Relaxed structures: P42/mbc SeO2(100) on P3221 SiO2(10-10)

2 cells of SeO2(100) on 3 of SiO2(10-10), with [001] along [1-210]; the film is strained by −2.1% and −3.7% in the plane and +3.7% along its normal. The learned potential PET-MAD placed the film on the substrate, for up to three pairs of terminations. DFT then relaxed up to 6 Å on each side of the interface, with the rest of the substrate held and the rest of the film rigid, and the same atoms of each slab alone.

The interface (170 O, 40 Se and 45 Si atoms), relaxed in r2SCAN+rVV10:
255
Lattice="4.874 0 0 0 16.1483 0 0 0 60.48" pbc="T T F"
O 4.473 4.505 7.876
O 4.473 9.888 7.876
O 4.473 15.271 7.876
Si 4.843 3.753 9.127
Si 4.843 9.136 9.127
Si 4.843 14.519 9.127
O 4.135 2.419 9.669
O 4.135 7.802 9.669
O 4.135 13.184 9.669
O 1.075 4.196 10.223
O 1.075 9.578 10.223
O 1.075 14.961 10.223
O 2.128 1.178 10.813
O 2.128 6.56 10.813
O 2.128 11.943 10.813
Si 3.595 1.794 11.059
Si 3.595 7.177 11.059
Si 3.595 12.559 11.059
Si 1.16 5.38 11.334
Si 1.16 10.763 11.334
Si 1.16 16.146 11.334
O 4.555 0.599 11.565
O 4.555 5.982 11.565
O 4.555 11.364 11.565
O 3.562 2.972 12.161
O 3.562 8.355 12.161
O 3.562 13.738 12.161
O 1.696 4.76 12.718
O 1.696 10.143 12.718
O 1.696 15.526 12.718
Si 2.619 3.579 13.321
Si 2.619 8.961 13.321
Si 2.619 14.344 13.321
O 1.676 2.396 13.885
O 1.676 7.778 13.885
O 1.676 13.161 13.885
O 3.544 4.193 14.486
O 3.544 9.575 14.486
O 3.544 14.958 14.486
O 4.529 1.19 15.054
O 4.529 6.573 15.054
O 4.529 11.956 15.054
Si 1.132 1.794 15.28
Si 1.132 7.177 15.28
Si 1.132 12.56 15.28
Si 3.569 0 15.58
Si 3.569 5.383 15.58
Si 3.569 10.765 15.58
O 2.092 0.604 15.806
O 2.092 5.987 15.806
O 2.092 11.37 15.806
O 1.107 2.984 16.374
O 1.107 8.367 16.374
O 1.107 13.75 16.374
O 4.112 4.779 16.972
O 4.112 10.161 16.972
O 4.112 15.544 16.972
Si 0.173 3.588 17.541
Si 0.173 8.971 17.541
Si 0.173 14.354 17.541
O 4.112 2.398 18.109
O 4.112 7.781 18.109
O 4.112 13.164 18.109
O 1.107 4.193 18.707
O 1.107 9.575 18.707
O 1.107 14.958 18.707
O 2.092 1.19 19.275
O 2.092 6.573 19.275
O 2.092 11.956 19.275
Si 3.569 1.794 19.501
Si 3.569 7.177 19.501
Si 3.569 12.56 19.501
Si 1.132 0 19.801
Si 1.132 5.383 19.801
Si 1.132 10.765 19.801
O 4.529 0.604 20.027
O 4.529 5.987 20.027
O 4.529 11.37 20.027
O 3.544 2.984 20.596
O 3.544 8.367 20.596
O 3.544 13.75 20.596
O 1.675 4.779 21.193
O 1.675 10.161 21.193
O 1.675 15.544 21.193
Si 2.61 3.588 21.762
Si 2.61 8.971 21.762
Si 2.61 14.354 21.762
O 1.675 2.398 22.33
O 1.675 7.781 22.33
O 1.675 13.164 22.33
O 3.544 4.193 22.928
O 3.544 9.575 22.928
O 3.544 14.958 22.928
O 4.529 1.19 23.496
O 4.529 6.573 23.496
O 4.529 11.956 23.496
Si 1.132 1.794 23.722
Si 1.132 7.177 23.722
Si 1.132 12.56 23.722
Si 3.56 5.386 24.011
Si 3.564 10.778 24.007
Si 3.587 16.116 24.053
O 2.084 5.988 24.242
O 2.08 11.356 24.244
O 2.122 0.625 24.266
O 1.204 13.807 24.729
O 1.076 8.354 24.805
O 1.063 2.969 24.894
O 4.039 4.761 25.405
O 4.177 10.259 25.39
O 4.096 15.38 25.418
Si 0.27 9.113 25.965
Si 0.382 14.376 25.986
Si 0.135 3.649 26.062
O 4.131 2.441 26.698
O 4.127 8.117 26.725
O 1.44 9.792 26.838
O 4.835 13.039 26.819
O 1.375 15.26 26.887
O 0.857 4.491 27.259
O 1.945 6.804 27.7
Si 3.31 7.607 28.031
O 2.192 1.283 28.099
Si 3.72 1.801 28.126
O 3.373 11.382 28.05
Si 2.163 10.331 28.173
Si 1.248 16.139 28.228
Si 0.868 5.742 28.303
Si 4.694 12.281 28.257
O 4.612 0.487 28.453
O 4.359 6.53 28.659
O 0.984 11.261 28.839
O 2.823 8.972 28.851
O 3.924 2.956 29.235
O 4.587 13.499 29.326
O 1.722 15.155 29.451
O 1.414 5.141 29.726
Se 0.884 14.129 30.581
Se 3.901 2.754 31.056
O 4.629 15.22 31.171
O 4.241 4.448 31.257
O 2.308 2.752 31.373
Se 1.137 5.302 31.429
O 2.509 6.695 31.392
O 0.162 6.761 31.591
O 3.92 12.353 31.784
O 2.212 15.347 31.948
Se 3.782 10.777 32.12
Se 3.59 6.654 32.732
Se 3.544 15.017 32.84
O 2.241 10.846 32.994
O 3.606 8.247 33.144
O 3.902 0.427 33.364
Se 1.222 9.395 33.529
Se 0.931 1.46 33.643
O 0.159 2.885 33.565
O 4.758 10.608 33.627
O 1.268 6.223 34.107
O 1.303 14.295 34.158
O 1.449 9.258 35.124
O 1.191 1.126 35.242
Se 1.285 6.002 35.733
O 2.504 4.699 35.85
Se 1.285 14.088 35.766
O 0.075 4.701 35.88
O 0.062 12.771 35.88
O 2.492 12.755 35.892
O 3.724 7.231 36.014
O 3.711 15.298 36.027
Se 3.713 0.735 36.431
Se 3.713 8.809 36.431
Se 3.716 4.763 37.183
Se 3.716 12.837 37.183
O 3.716 3.185 37.57
O 3.716 11.259 37.57
O 0.058 0.669 37.749
O 2.493 0.672 37.747
O 0.058 8.743 37.749
O 2.493 8.746 37.747
Se 1.275 1.98 37.85
Se 1.275 10.054 37.85
O 1.29 5.116 38.398
O 1.29 13.19 38.398
O 1.275 2.164 39.485
O 1.275 10.238 39.485
Se 1.286 5.313 40.031
Se 1.286 13.387 40.031
O 0.066 6.619 40.137
O 2.5 6.623 40.134
O 0.066 14.693 40.137
O 2.5 14.698 40.134
O 3.713 4.106 40.307
O 3.713 12.18 40.307
Se 3.713 2.524 40.693
Se 3.713 10.598 40.693
Se 3.719 6.56 41.454
Se 3.719 14.634 41.454
O 3.718 0.066 41.84
O 3.718 8.14 41.84
O 0.057 2.591 42.012
O 2.498 2.587 42.015
O 0.057 10.665 42.012
O 2.498 10.661 42.015
Se 1.275 1.28 42.12
Se 1.275 9.354 42.12
O 1.27 6.203 42.675
O 1.27 14.277 42.675
O 1.27 1.086 43.754
O 1.27 9.16 43.754
Se 1.275 6.006 44.309
Se 1.275 14.08 44.309
O 0.056 4.698 44.407
O 2.5 4.703 44.411
O 0.056 12.772 44.407
O 2.5 12.777 44.411
O 3.714 7.23 44.586
O 3.714 15.304 44.586
Se 3.713 0.735 44.979
Se 3.713 8.809 44.979
Se 3.716 4.763 45.73
Se 3.716 12.837 45.73
O 3.716 3.185 46.117
O 3.716 11.259 46.117
O 2.484 0.643 46.272
O 0.047 0.66 46.305
O 0.047 8.734 46.305
O 2.484 8.717 46.272
Se 1.277 1.963 46.426
Se 1.277 10.037 46.426
O 1.212 5.228 47.015
O 1.212 13.302 47.015
O 1.313 2.158 48.041
O 1.313 10.232 48.041
Se 1.401 5.247 48.628
Se 1.401 13.321 48.628
O 2.713 6.51 48.664
O 2.713 14.584 48.664
O 3.946 4.139 48.902
O 3.946 12.213 48.902
O 0.358 6.659 49.18
O 0.358 14.733 49.18
Se 3.821 2.571 49.424
Se 3.821 10.645 49.424
Se 3.747 6.527 50.137
Se 3.747 14.601 50.137
O 2.469 2.827 50.509
O 2.469 10.901 50.509
O 3.67 0.017 50.569
O 3.67 8.091 50.569
O 0.04 2.658 50.82
O 0.04 10.732 50.82
Se 1.352 1.401 50.984
Se 1.352 9.475 50.984
O 1.502 1.321 52.562
O 1.502 9.395 52.562

The strained slab of P42/mbc SeO2(100) alone (80 O and 40 Se atoms), relaxed in r2SCAN+rVV10:
120
Lattice="4.874 0 0 0 16.1483 0 0 0 36" pbc="T T F"
O 1.58 5.36 6.565
O 0.932 13.438 6.565
Se 1.438 5.437 8.141
Se 1.076 13.513 8.14
O 0.106 6.675 8.302
O 2.411 14.747 8.302
O 3.861 4.05 8.547
O 3.524 12.127 8.538
O 2.532 6.88 8.596
O 4.856 14.955 8.598
Se 3.744 2.487 8.968
Se 3.642 10.564 8.962
Se 3.879 6.62 9.688
Se 3.51 14.692 9.689
O 2.2 2.614 9.847
O 0.311 10.689 9.845
O 3.388 0.126 10.177
O 3.999 8.201 10.178
Se 1.194 1.198 10.45
O 4.723 2.444 10.469
Se 1.318 9.275 10.451
O 2.663 10.52 10.462
O 1.307 6.23 11.058
O 1.213 14.301 11.057
O 1.396 1.184 12.062
O 1.116 9.257 12.063
Se 1.266 6.006 12.67
Se 1.256 14.078 12.669
O 0.035 4.704 12.774
O 2.469 4.682 12.802
O 0.055 12.752 12.803
O 2.491 12.779 12.772
O 3.684 7.221 12.956
O 3.706 15.295 12.955
Se 3.696 0.732 13.345
Se 3.696 8.806 13.345
Se 3.699 4.76 14.097
Se 3.699 12.835 14.097
O 3.699 3.182 14.483
O 3.699 11.256 14.483
O 0.04 0.666 14.664
O 2.476 0.669 14.661
O 0.04 8.741 14.664
O 2.476 8.743 14.661
Se 1.257 1.977 14.764
Se 1.257 10.051 14.764
O 1.272 5.113 15.312
O 1.272 13.188 15.312
O 1.257 2.161 16.398
O 1.257 10.235 16.398
Se 1.268 5.31 16.945
Se 1.268 13.384 16.945
O 2.483 6.621 17.048
O 2.483 14.695 17.048
O 0.048 6.616 17.051
O 0.048 14.69 17.051
O 3.695 4.103 17.221
O 3.695 12.177 17.221
Se 3.695 2.521 17.607
Se 3.695 10.595 17.607
Se 3.701 6.557 18.368
Se 3.701 14.631 18.368
O 3.701 0.063 18.754
O 3.701 8.137 18.754
O 0.039 2.588 18.926
O 2.48 2.584 18.929
O 0.039 10.663 18.926
O 2.48 10.658 18.929
Se 1.257 1.277 19.034
Se 1.257 9.351 19.034
O 1.252 6.2 19.589
O 1.252 14.274 19.589
O 1.252 1.083 20.668
O 1.252 9.157 20.668
Se 1.257 6.003 21.223
Se 1.257 14.077 21.223
O 0.038 4.695 21.321
O 2.483 4.7 21.325
O 0.038 12.769 21.321
O 2.483 12.774 21.325
O 3.696 7.227 21.5
O 3.696 15.301 21.5
Se 3.696 0.732 21.892
Se 3.696 8.806 21.892
Se 3.699 4.76 22.644
Se 3.699 12.835 22.644
O 3.699 3.182 23.031
O 3.699 11.256 23.031
O 2.466 0.64 23.186
O 0.029 0.657 23.219
O 0.029 8.731 23.219
O 2.466 8.714 23.186
Se 1.259 1.96 23.34
Se 1.259 10.034 23.34
O 1.194 5.225 23.929
O 1.194 13.299 23.929
O 1.295 2.155 24.955
O 1.295 10.229 24.955
Se 1.383 5.244 25.542
Se 1.383 13.318 25.542
O 2.695 6.507 25.578
O 2.695 14.581 25.578
O 3.929 4.136 25.816
O 3.929 12.21 25.816
O 0.34 6.656 26.094
O 0.34 14.73 26.094
Se 3.803 2.568 26.338
Se 3.803 10.642 26.338
Se 3.73 6.524 27.051
Se 3.73 14.598 27.051
O 2.452 2.824 27.423
O 2.452 10.898 27.423
O 3.652 0.014 27.483
O 3.652 8.088 27.483
O 0.023 2.655 27.734
O 0.023 10.729 27.734
Se 1.335 1.398 27.898
Se 1.335 9.472 27.898
O 1.484 1.318 29.476
O 1.484 9.392 29.476

The interface (170 O, 40 Se and 45 Si atoms), relaxed in r2SCAN+rVV10:
255
Lattice="4.874 0 0 0 16.1483 0 0 0 57.6" pbc="T T F"
O 0.984 3.945 6.919
O 0.984 9.328 6.919
O 0.984 14.711 6.919
O 2.753 0.761 7.157
O 2.753 6.143 7.157
O 2.753 11.526 7.157
Si 1.468 5.165 7.708
Si 1.468 10.547 7.708
Si 1.468 15.93 7.708
Si 3.839 1.584 7.926
Si 3.839 6.967 7.926
Si 3.839 12.349 7.926
O 0.406 1.032 8.015
O 0.406 6.415 8.015
O 0.406 11.797 8.015
O 3.558 2.802 8.87
O 3.558 8.185 8.87
O 3.558 13.568 8.87
O 1.97 4.863 9.272
O 1.97 10.246 9.272
O 1.97 15.629 9.272
Si 2.636 3.586 9.968
Si 2.636 8.969 9.968
Si 2.636 14.352 9.968
O 1.626 2.469 10.543
O 1.626 7.852 10.543
O 1.626 13.235 10.543
O 3.572 4.16 11.154
O 3.572 9.543 11.154
O 3.572 14.926 11.154
O 4.532 1.18 11.677
O 4.532 6.563 11.677
O 4.532 11.946 11.677
Si 1.129 1.802 11.922
Si 1.129 7.185 11.922
Si 1.129 12.568 11.922
Si 3.569 0 12.223
Si 3.569 5.383 12.223
Si 3.569 10.765 12.223
O 2.092 0.604 12.449
O 2.092 5.987 12.449
O 2.092 11.37 12.449
O 1.107 2.984 13.017
O 1.107 8.367 13.017
O 1.107 13.75 13.017
O 4.112 4.779 13.615
O 4.112 10.161 13.615
O 4.112 15.544 13.615
Si 0.173 3.588 14.183
Si 0.173 8.971 14.183
Si 0.173 14.354 14.183
O 4.112 2.398 14.752
O 4.112 7.781 14.752
O 4.112 13.164 14.752
O 1.107 4.193 15.35
O 1.107 9.575 15.35
O 1.107 14.958 15.35
O 2.092 1.19 15.918
O 2.092 6.573 15.918
O 2.092 11.956 15.918
Si 3.569 1.794 16.144
Si 3.569 7.177 16.144
Si 3.569 12.56 16.144
Si 1.132 0 16.444
Si 1.132 5.383 16.444
Si 1.132 10.765 16.444
O 4.529 0.604 16.67
O 4.529 5.987 16.67
O 4.529 11.37 16.67
O 3.544 2.984 17.238
O 3.544 8.367 17.238
O 3.544 13.75 17.238
O 1.675 4.779 17.836
O 1.675 10.161 17.836
O 1.675 15.544 17.836
Si 2.61 3.588 18.404
Si 2.61 8.971 18.404
Si 2.61 14.354 18.404
O 1.675 2.398 18.973
O 1.675 7.781 18.973
O 1.675 13.164 18.973
O 3.544 4.193 19.571
O 3.544 9.575 19.571
O 3.544 14.958 19.571
O 4.529 1.19 20.139
O 4.529 6.573 20.139
O 4.529 11.956 20.139
Si 1.132 1.794 20.365
Si 1.132 7.177 20.365
Si 1.132 12.56 20.365
Si 3.569 0 20.665
Si 3.569 5.383 20.665
Si 3.569 10.765 20.665
O 2.092 0.604 20.891
O 2.092 5.987 20.891
O 2.092 11.37 20.891
O 1.107 2.984 21.459
O 1.107 8.367 21.459
O 1.107 13.75 21.459
O 4.101 4.765 22.058
O 4.083 10.135 22.058
O 4.111 15.548 22.057
Si 0.146 3.561 22.62
Si 0.149 8.944 22.614
Si 0.173 14.357 22.631
O 4.142 7.655 23.078
O 4.065 2.402 23.221
O 4.118 13.164 23.199
O 1.063 4.139 23.815
O 1.03 9.537 23.82
O 1.103 14.989 23.791
O 2.072 6.507 24.278
O 2.098 11.91 24.314
O 2.063 1.222 24.449
Si 3.545 7.137 24.476
Si 3.553 1.794 24.627
Si 3.551 12.562 24.59
Si 1.109 5.359 24.863
Si 1.115 10.761 24.889
Si 1.116 16.138 24.929
O 4.514 0.613 25.137
O 4.491 5.956 25.127
O 4.53 11.396 25.136
O 3.46 8.424 25.418
O 3.471 13.766 25.659
O 3.563 2.987 25.75
O 1.708 4.776 26.26
O 1.683 10.152 26.272
O 1.642 15.529 26.314
Si 2.619 8.924 26.715
Si 3 4.02 26.827
Si 2.552 14.313 26.881
O 1.66 13.071 27.403
O 1.964 7.729 27.572
O 3.768 9.311 27.85
O 3.636 14.971 27.927
O 3.532 4.205 28.241
Se 3.385 7.999 28.981
Se 1.195 12.69 29.164
O 2.461 0.409 29.543
O 0.763 14.335 29.475
O 4.819 0.48 29.636
Se 3.81 15.19 29.643
O 0.053 8.784 29.811
O 2.699 12.663 29.789
O 1.492 6.236 29.9
O 2.468 9.015 30.025
Se 1.353 4.645 30.159
Se 1.321 0.437 30.849
Se 1.057 8.534 31.143
O 1.284 2.042 31.179
O 4.812 4.7 31.238
Se 3.752 3.251 31.535
O 0.15 12.607 31.508
O 2.412 4.435 31.612
O 1.039 10.137 31.685
Se 4.162 11.236 31.688
O 3.864 8.08 32.247
O 3.814 16.132 32.182
O 3.904 3.015 33.14
O 3.869 11.065 33.312
Se 3.854 15.898 33.801
O 0.205 6.526 33.938
O 2.651 6.531 33.925
Se 3.863 7.843 33.871
O 0.218 14.614 33.908
O 2.655 14.577 33.931
O 1.427 0.972 34.077
O 1.432 9.017 34.157
Se 1.427 2.553 34.484
Se 1.427 10.627 34.484
Se 1.43 6.582 35.236
Se 1.43 14.656 35.236
O 1.43 5.004 35.622
O 1.43 13.078 35.622
O 0.207 2.491 35.8
O 2.646 2.488 35.802
O 0.207 10.565 35.8
O 2.646 10.562 35.802
Se 3.862 3.799 35.902
Se 3.862 11.873 35.902
O 3.878 6.935 36.451
O 3.878 15.009 36.451
O 3.862 3.982 37.537
O 3.862 12.057 37.537
Se 3.873 7.131 38.084
Se 3.873 15.205 38.084
O 0.214 0.368 38.187
O 2.653 0.363 38.189
O 0.214 8.442 38.187
O 2.653 8.437 38.189
O 1.427 5.924 38.36
O 1.427 13.998 38.36
Se 1.427 4.342 38.746
Se 1.427 12.416 38.746
Se 1.432 0.304 39.507
Se 1.432 8.379 39.507
O 1.432 1.885 39.892
O 1.432 9.959 39.892
O 0.211 4.405 40.068
O 2.644 4.41 40.065
O 0.211 12.479 40.068
O 2.644 12.484 40.065
Se 3.863 3.099 40.173
Se 3.863 11.173 40.173
O 3.858 8.022 40.728
O 3.858 16.096 40.728
O 3.858 2.905 41.807
O 3.858 10.979 41.807
Se 3.863 7.825 42.361
Se 3.863 15.899 42.361
O 0.214 6.522 42.463
O 2.644 6.516 42.46
O 0.214 14.596 42.463
O 2.644 14.591 42.46
O 1.428 0.974 42.639
O 1.428 9.048 42.639
Se 1.427 2.553 43.031
Se 1.427 10.627 43.031
Se 1.43 6.582 43.783
Se 1.43 14.656 43.783
O 1.43 5.004 44.169
O 1.43 13.078 44.169
O 0.198 2.462 44.325
O 0.198 10.536 44.325
O 2.635 2.479 44.358
O 2.635 10.553 44.358
Se 3.865 3.782 44.478
Se 3.865 11.856 44.478
O 3.8 7.046 45.068
O 3.8 15.121 45.068
O 3.901 3.977 46.094
O 3.901 12.051 46.094
O 0.427 0.255 46.717
Se 3.989 7.065 46.681
O 0.427 8.329 46.717
Se 3.989 15.139 46.681
O 1.66 5.958 46.955
O 1.66 14.032 46.955
O 2.946 0.404 47.233
O 2.946 8.478 47.233
Se 1.535 4.39 47.477
Se 1.535 12.464 47.477
Se 1.461 0.272 48.19
Se 1.461 8.346 48.19
O 1.384 1.835 48.622
O 0.183 4.645 48.561
O 1.384 9.909 48.622
O 0.183 12.719 48.561
O 2.628 4.477 48.873
O 2.628 12.551 48.873
Se 3.94 3.22 49.037
Se 3.94 11.294 49.037
O 4.09 3.14 50.615
O 4.09 11.214 50.615
